Relaxed structures from a DFT study of these cases:
- the reaction La(hfac)* + Cl* + Hhfac(g) → La(hfac)2* + HCl(g) at a top La atom (originally bonded to 8 Cl) on LaCl3(10-10)
- the reaction La(hfac)2* + Cl* → La vacancy + LaCl(hfac)2(g) at a top La atom (originally bonded to 8 Cl) on LaCl3(10-10)
- the reaction La* + 3 Cl* → La vacancy + LaCl3(g) at a top La atom (originally bonded to 8 Cl) on LaCl3(10-10)
- the reaction La* + 3 Cl* + 2 Hhfac(g) → La vacancy + LaCl(hfac)2(g) + 2 HCl(g) at a top La atom (originally bonded to 8 Cl) on LaCl3(10-10)
- the etch reaction LaCl3(s) + 2 Hhfac(g) → LaCl(hfac)2(g) + 2 HCl(g) of bulk LaCl3 (P63/m)
- a top La atom (originally bonded to 8 Cl) carrying 1 hfac (the surface has 1 Cl fewer) on LaCl3(10-10)
- a top La atom (originally bonded to 8 Cl) carrying 2 hfac (the surface has 2 Cl fewer) on LaCl3(10-10)

They can include metastable forms and reference structures, such as a clean host or a free molecule. Learned potentials proposed many of the starting structures, and made any amorphous part.

A slab (C10Cl70F12H2La24O4), relaxed in r2SCAN+rVV10 with the first 24 atoms held:
122
Lattice="14.9225 0 0 7.4612 13.1115 0 0 0 32.5" pbc="T T F"
Cl 4.605 1.092 6.001
Cl 12.065 1.092 6
Cl 4.604 5.463 6
Cl 12.065 5.463 6
Cl 12.065 9.834 6
Cl 19.526 9.833 6.001
Cl 1.692 1.092 7.381
Cl 9.152 1.092 7.381
Cl 9.153 5.463 7.381
Cl 16.614 5.463 7.381
Cl 9.153 9.833 7.381
Cl 16.614 9.833 7.381
La 3.735 3.277 7.649
La 11.196 3.277 7.649
La 11.196 7.648 7.649
La 18.657 7.647 7.649
La 11.196 12.018 7.649
La 18.657 12.018 7.649
Cl 6.613 3.278 7.957
Cl 14.074 3.277 7.956
Cl 6.613 7.648 7.957
Cl 14.074 7.648 7.956
Cl 14.074 12.018 7.957
Cl 21.535 12.018 7.956
Cl 4.501 1.09 9.486
Cl 11.953 1.094 9.478
Cl 4.5 5.457 9.484
Cl 11.957 5.469 9.483
Cl 11.961 9.838 9.487
Cl 19.418 9.828 9.484
La 7.436 1.092 9.774
La 14.88 1.097 9.765
La 7.433 5.456 9.771
La 14.885 5.464 9.768
La 7.423 9.832 9.766
La 14.894 9.836 9.773
Cl 1.929 3.278 9.97
Cl 9.403 3.276 9.97
Cl 9.395 7.644 9.972
Cl 16.858 7.646 9.972
Cl 9.386 12.023 9.972
Cl 16.865 12.02 9.972
Cl 6.305 3.265 11.384
Cl 13.717 3.284 11.379
Cl 6.288 7.625 11.377
Cl 13.754 7.66 11.386
Cl 13.772 12.028 11.393
Cl 21.171 12.025 11.371
Cl 1.117 1.108 12.462
Cl 8.669 1.103 12.498
Cl 8.652 5.439 12.492
Cl 16.06 5.453 12.467
Cl 8.605 9.836 12.452
Cl 16.116 9.839 12.482
Cl 5.544 1.096 13.884
Cl 12.925 1.127 13.928
Cl 5.537 5.416 13.861
Cl 12.942 5.497 13.87
Cl 20.42 9.788 13.855
Cl 13 9.851 13.864
La 7.499 3.266 14.103
La 14.894 3.281 14.09
La 7.466 7.637 14.077
La 14.966 7.658 14.091
La 7.425 12.027 14.055
La 14.983 12.018 14.103
Cl 2.928 3.262 14.337
Cl 10.412 7.673 14.319
Cl 10.383 12.067 14.309
Cl 17.871 7.601 14.354
Cl 17.871 12.013 14.469
Cl 10.405 3.285 14.563
Cl 8.261 9.863 15.838
Cl 0.794 1.108 15.889
Cl 15.721 5.443 15.874
Cl 15.768 9.824 15.936
Cl 8.311 1.09 15.955
Cl 8.334 5.452 15.955
La 11.144 9.917 16.128
La 3.684 1.108 16.17
La 3.696 5.429 16.178
La 11.191 5.589 16.171
La 18.703 9.766 16.263
La 11.203 1.035 16.362
Cl 5.768 7.53 16.445
Cl 13.193 12.038 16.45
Cl 20.677 11.987 16.412
Cl 5.754 3.264 16.484
Cl 13.172 3.368 16.521
Cl 13.193 7.687 16.481
O 17.792 11.747 17.614
Cl 10.193 7.859 17.746
Cl 2.818 3.251 17.845
Cl 17.683 7.488 17.828
Cl 10.269 12.059 17.82
O 10.638 3.049 17.887
O 19.688 9.812 18.458
O 12.114 0.696 18.559
F 9.25 0.81 18.803
F 15.26 12.31 18.812
F 11.591 5.483 18.851
C 17.54 11.711 18.864
C 10.941 3.275 19.094
F 9.453 5.119 19.096
C 16.441 12.688 19.301
C 10.642 4.71 19.519
C 19.245 10.122 19.577
C 12.17 1.255 19.671
C 18.137 10.945 19.846
C 11.605 2.484 20.017
F 21.01 12.537 20.311
F 6.398 9.549 20.56
F 16.329 12.816 20.624
C 12.945 0.512 20.779
F 10.769 4.973 20.804
C 20.007 9.502 20.764
F 4.721 8.215 20.886
H 17.825 11.08 20.869
H 11.756 2.866 21.015
F 13.868 1.311 21.331
F 12.093 0.139 21.753
F 19.736 10.117 21.925

A slab (C10Cl70F12H2La24O4), relaxed in r2SCAN+rVV10 with the first 24 atoms held:
122
Lattice="14.9225 0 0 7.4612 13.1115 0 0 0 32.5" pbc="T T F"
Cl 4.605 1.092 6.001
Cl 12.065 1.092 6
Cl 4.604 5.463 6
Cl 12.065 5.463 6
Cl 12.065 9.834 6
Cl 19.526 9.833 6.001
Cl 1.692 1.092 7.381
Cl 9.152 1.092 7.381
Cl 9.153 5.463 7.381
Cl 16.614 5.463 7.381
Cl 9.153 9.833 7.381
Cl 16.614 9.833 7.381
La 3.735 3.277 7.649
La 11.196 3.277 7.649
La 11.196 7.648 7.649
La 18.657 7.647 7.649
La 11.196 12.018 7.649
La 18.657 12.018 7.649
Cl 6.613 3.278 7.957
Cl 14.074 3.277 7.956
Cl 6.613 7.648 7.957
Cl 14.074 7.648 7.956
Cl 14.074 12.018 7.957
Cl 21.535 12.018 7.956
Cl 4.502 1.091 9.485
Cl 11.953 1.094 9.478
Cl 4.5 5.456 9.484
Cl 11.956 5.469 9.482
Cl 11.96 9.838 9.488
Cl 19.418 9.828 9.485
La 7.438 1.093 9.774
La 14.879 1.1 9.767
La 7.434 5.455 9.771
La 14.884 5.462 9.769
La 7.423 9.833 9.765
La 14.894 9.835 9.77
Cl 1.929 3.277 9.97
Cl 9.406 3.277 9.97
Cl 9.395 7.645 9.972
Cl 16.857 7.643 9.972
Cl 9.385 12.026 9.974
Cl 16.865 12.019 9.971
Cl 6.311 3.264 11.384
Cl 13.715 3.286 11.381
Cl 6.287 7.624 11.374
Cl 13.751 7.655 11.384
Cl 13.772 12.029 11.388
Cl 21.17 12.029 11.375
Cl 1.107 1.121 12.471
Cl 8.675 1.1 12.496
Cl 8.653 5.441 12.495
Cl 16.055 5.443 12.472
Cl 8.606 9.84 12.45
Cl 16.116 9.832 12.472
Cl 20.425 9.784 13.849
Cl 12.998 9.856 13.849
Cl 5.544 1.101 13.881
Cl 12.923 1.143 13.934
Cl 5.542 5.406 13.861
Cl 12.937 5.492 13.873
La 7.508 3.261 14.109
La 14.877 3.289 14.11
La 7.466 7.637 14.07
La 14.967 7.655 14.083
La 7.425 12.031 14.056
La 14.984 12.014 14.094
Cl 2.921 3.265 14.341
Cl 17.872 7.585 14.349
Cl 10.413 7.684 14.316
Cl 10.377 12.088 14.302
Cl 17.876 11.986 14.457
Cl 10.394 3.297 14.57
Cl 8.27 9.859 15.836
Cl 0.778 1.128 15.902
Cl 8.307 1.06 15.939
Cl 15.712 5.436 15.887
Cl 15.768 9.812 15.918
Cl 8.336 5.473 15.97
La 11.157 9.944 16.115
La 3.684 1.12 16.171
La 3.699 5.423 16.177
La 11.174 5.628 16.17
La 11.198 0.994 16.348
La 18.713 9.745 16.257
Cl 5.773 7.514 16.435
Cl 13.196 12.046 16.448
Cl 20.686 11.978 16.407
Cl 5.764 3.264 16.49
Cl 13.203 7.693 16.46
Cl 13.075 3.408 16.604
O 17.795 11.652 17.641
Cl 17.695 7.488 17.835
Cl 10.263 7.912 17.772
Cl 10.265 12.075 17.811
O 10.391 2.768 17.858
Cl 2.825 3.255 17.852
O 19.786 9.79 18.417
O 12.092 0.673 18.566
F 9.007 0.559 18.84
F 10.436 5.303 18.812
C 17.563 11.579 18.895
F 15.232 11.892 18.909
C 10.521 3.003 19.092
F 8.536 4.298 19.165
C 16.372 12.427 19.355
C 9.812 4.283 19.515
C 19.38 10.093 19.551
C 12.027 1.205 19.692
C 18.241 10.86 19.858
C 11.262 2.322 20.043
F 21.02 12.627 20.369
F 6.601 9.694 20.469
C 20.225 9.519 20.705
F 16.285 12.551 20.683
C 12.873 0.564 20.811
F 9.918 4.59 20.798
F 5.064 8.202 20.803
H 17.948 10.968 20.89
H 11.276 2.678 21.062
F 13.736 1.457 21.316
F 12.073 0.156 21.815
F 19.929 10.081 21.885

A slab (C10Cl70F12H2La24O4), relaxed in r2SCAN+rVV10 with the first 24 atoms held:
122
Lattice="14.9225 0 0 7.4612 13.1115 0 0 0 32.5" pbc="T T F"
Cl 4.605 1.092 6.001
Cl 12.065 1.092 6
Cl 4.604 5.463 6
Cl 12.065 5.463 6
Cl 12.065 9.834 6
Cl 19.526 9.833 6.001
Cl 1.692 1.092 7.381
Cl 9.152 1.092 7.381
Cl 9.153 5.463 7.381
Cl 16.614 5.463 7.381
Cl 9.153 9.833 7.381
Cl 16.614 9.833 7.381
La 3.735 3.277 7.649
La 11.196 3.277 7.649
La 11.196 7.648 7.649
La 18.657 7.647 7.649
La 11.196 12.018 7.649
La 18.657 12.018 7.649
Cl 6.613 3.278 7.957
Cl 14.074 3.277 7.956
Cl 6.613 7.648 7.957
Cl 14.074 7.648 7.956
Cl 14.074 12.018 7.957
Cl 21.535 12.018 7.956
Cl 4.499 1.087 9.484
Cl 11.955 1.094 9.48
Cl 4.497 5.459 9.484
Cl 11.958 5.468 9.485
Cl 11.961 9.836 9.486
Cl 19.419 9.832 9.483
La 7.433 1.087 9.77
La 14.884 1.093 9.77
La 7.429 5.459 9.764
La 14.887 5.464 9.769
La 7.424 9.836 9.77
La 14.895 9.836 9.774
Cl 1.932 3.275 9.971
Cl 9.398 3.275 9.968
Cl 9.393 7.65 9.971
Cl 16.86 7.648 9.972
Cl 9.39 12.021 9.973
Cl 16.864 12.018 9.971
Cl 6.288 3.261 11.372
Cl 13.732 3.279 11.379
Cl 6.278 7.64 11.372
Cl 13.759 7.661 11.388
Cl 13.767 12.02 11.393
Cl 21.183 12.026 11.387
Cl 1.133 1.095 12.476
Cl 8.654 1.095 12.485
Cl 8.639 5.447 12.465
Cl 16.077 5.454 12.467
Cl 8.607 9.84 12.467
Cl 16.117 9.844 12.486
Cl 5.516 5.425 13.839
Cl 5.529 1.078 13.886
Cl 12.945 1.137 13.93
Cl 12.953 5.486 13.852
Cl 12.998 9.847 13.886
Cl 20.428 9.811 13.882
La 7.473 3.267 14.07
La 14.917 3.284 14.088
La 7.457 7.641 14.066
La 14.975 7.657 14.092
La 7.44 12.025 14.09
La 14.981 12.015 14.108
Cl 2.938 3.253 14.347
Cl 10.412 7.67 14.335
Cl 17.876 7.619 14.365
Cl 10.387 12.034 14.354
Cl 10.402 3.278 14.482
Cl 17.874 12.031 14.479
Cl 0.806 1.116 15.909
Cl 8.303 1.112 15.927
Cl 15.736 5.439 15.877
Cl 8.312 5.456 15.871
Cl 8.281 9.824 15.887
Cl 15.777 9.833 15.943
La 11.166 5.535 16.135
La 3.695 1.095 16.192
La 3.706 5.435 16.177
La 11.164 9.87 16.173
La 11.196 1.098 16.328
La 18.707 9.789 16.287
Cl 5.77 7.532 16.442
Cl 20.678 12.03 16.44
Cl 5.761 3.269 16.47
Cl 13.161 3.396 16.522
Cl 13.214 7.651 16.455
Cl 13.207 12.027 16.473
O 17.827 11.798 17.624
Cl 2.84 3.251 17.85
O 10.482 3.288 17.777
Cl 17.702 7.504 17.838
Cl 10.321 7.697 17.822
Cl 10.285 12.025 17.842
O 12.118 0.992 18.505
O 19.715 9.852 18.466
F 9.265 0.891 18.72
F 8.917 5.112 18.791
C 17.644 11.831 18.886
F 15.345 12.343 18.92
C 10.572 3.423 19.034
C 16.534 12.796 19.319
C 12.112 1.595 19.601
C 19.394 10.286 19.586
C 9.667 4.486 19.694
C 11.375 2.729 19.934
C 18.32 11.147 19.877
F 10.402 5.403 20.345
F 21.11 13.029 20.292
F 6.65 9.972 20.435
F 8.853 3.905 20.585
F 16.488 13.014 20.632
C 12.952 0.96 20.729
C 20.288 9.791 20.739
F 5.156 8.481 20.93
H 18.088 11.361 20.908
H 11.381 3.058 20.964
F 13.798 1.855 21.254
F 12.138 0.54 21.718
F 20.033 10.425 21.891

A slab (C10Cl70F12H2La24O4), relaxed in r2SCAN+rVV10 with the first 24 atoms held:
122
Lattice="14.9225 0 0 7.4612 13.1115 0 0 0 32.5" pbc="T T F"
Cl 4.605 1.092 6.001
Cl 12.065 1.092 6
Cl 4.604 5.463 6
Cl 12.065 5.463 6
Cl 12.065 9.834 6
Cl 19.526 9.833 6.001
Cl 1.692 1.092 7.381
Cl 9.152 1.092 7.381
Cl 9.153 5.463 7.381
Cl 16.614 5.463 7.381
Cl 9.153 9.833 7.381
Cl 16.614 9.833 7.381
La 3.735 3.277 7.649
La 11.196 3.277 7.649
La 11.196 7.648 7.649
La 18.657 7.647 7.649
La 11.196 12.018 7.649
La 18.657 12.018 7.649
Cl 6.613 3.278 7.957
Cl 14.074 3.277 7.956
Cl 6.613 7.648 7.957
Cl 14.074 7.648 7.956
Cl 14.074 12.018 7.957
Cl 21.535 12.018 7.956
Cl 4.501 1.093 9.485
Cl 11.954 1.092 9.48
Cl 4.501 5.458 9.485
Cl 11.956 5.468 9.48
Cl 11.959 9.838 9.486
Cl 19.418 9.826 9.483
La 7.437 1.095 9.773
La 14.88 1.095 9.762
La 7.434 5.458 9.777
La 14.886 5.466 9.768
La 7.424 9.828 9.766
La 14.891 9.834 9.768
Cl 1.929 3.278 9.97
Cl 9.404 3.277 9.973
Cl 9.396 7.643 9.976
Cl 16.858 7.647 9.971
Cl 9.388 12.021 9.971
Cl 16.862 12.021 9.975
Cl 6.306 3.269 11.387
Cl 13.715 3.29 11.371
Cl 6.29 7.628 11.389
Cl 13.749 7.658 11.379
Cl 13.763 12.033 11.384
Cl 21.177 12.011 11.366
Cl 1.12 1.107 12.455
Cl 8.666 1.106 12.51
Cl 8.652 5.437 12.507
Cl 16.061 5.459 12.469
Cl 8.597 9.835 12.46
Cl 16.099 9.832 12.473
Cl 12.918 1.091 13.843
Cl 5.535 1.104 13.877
Cl 5.529 5.42 13.87
Cl 12.942 5.508 13.877
Cl 20.423 9.8 13.895
Cl 12.986 9.854 13.854
La 7.487 3.274 14.116
La 14.877 3.287 14.079
La 7.47 7.634 14.101
La 14.95 7.658 14.089
La 7.439 12.024 14.05
La 14.955 12.009 14.086
Cl 2.916 3.268 14.335
Cl 10.394 7.709 14.338
Cl 10.376 12.06 14.305
Cl 17.86 7.608 14.369
Cl 17.872 11.948 14.408
Cl 10.374 3.283 14.631
Cl 0.786 1.104 15.87
Cl 15.699 5.438 15.885
Cl 15.769 9.845 15.937
Cl 8.244 9.875 15.869
Cl 8.313 1.05 15.958
Cl 8.328 5.465 15.97
La 11.13 9.914 16.146
La 11.201 0.948 16.205
La 3.672 1.108 16.164
La 3.681 5.424 16.179
La 11.213 5.634 16.253
La 18.691 9.761 16.287
Cl 13.163 12.04 16.421
Cl 5.748 3.255 16.488
Cl 13.14 3.283 16.452
Cl 5.748 7.529 16.461
Cl 13.209 7.746 16.475
Cl 20.668 12.041 16.462
O 17.799 11.813 17.619
Cl 2.805 3.249 17.84
Cl 17.664 7.485 17.841
Cl 10.214 7.851 17.801
Cl 10.257 12.074 17.823
O 11.48 1.588 18.431
O 11.086 4.52 18.367
O 19.689 9.844 18.464
F 15.14 12.111 18.683
C 17.438 11.657 18.835
F 8.988 0.707 18.939
C 16.258 12.536 19.286
F 12.646 6.502 19.404
C 11.999 1.921 19.523
C 11.665 4.371 19.473
C 19.117 10.03 19.553
F 20.444 12.876 19.583
C 17.958 10.79 19.779
C 12.092 3.192 20.079
C 11.956 5.688 20.221
C 12.553 0.754 20.367
F 5.62 8.361 20.45
F 10.814 6.291 20.556
F 16.052 12.503 20.605
C 19.811 9.416 20.786
H 17.541 10.805 20.773
H 12.581 3.277 21.037
F 11.561 0.273 21.142
F 13.555 1.124 21.166
F 12.678 5.519 21.333
F 20.618 10.334 21.344
F 18.917 9.039 21.712
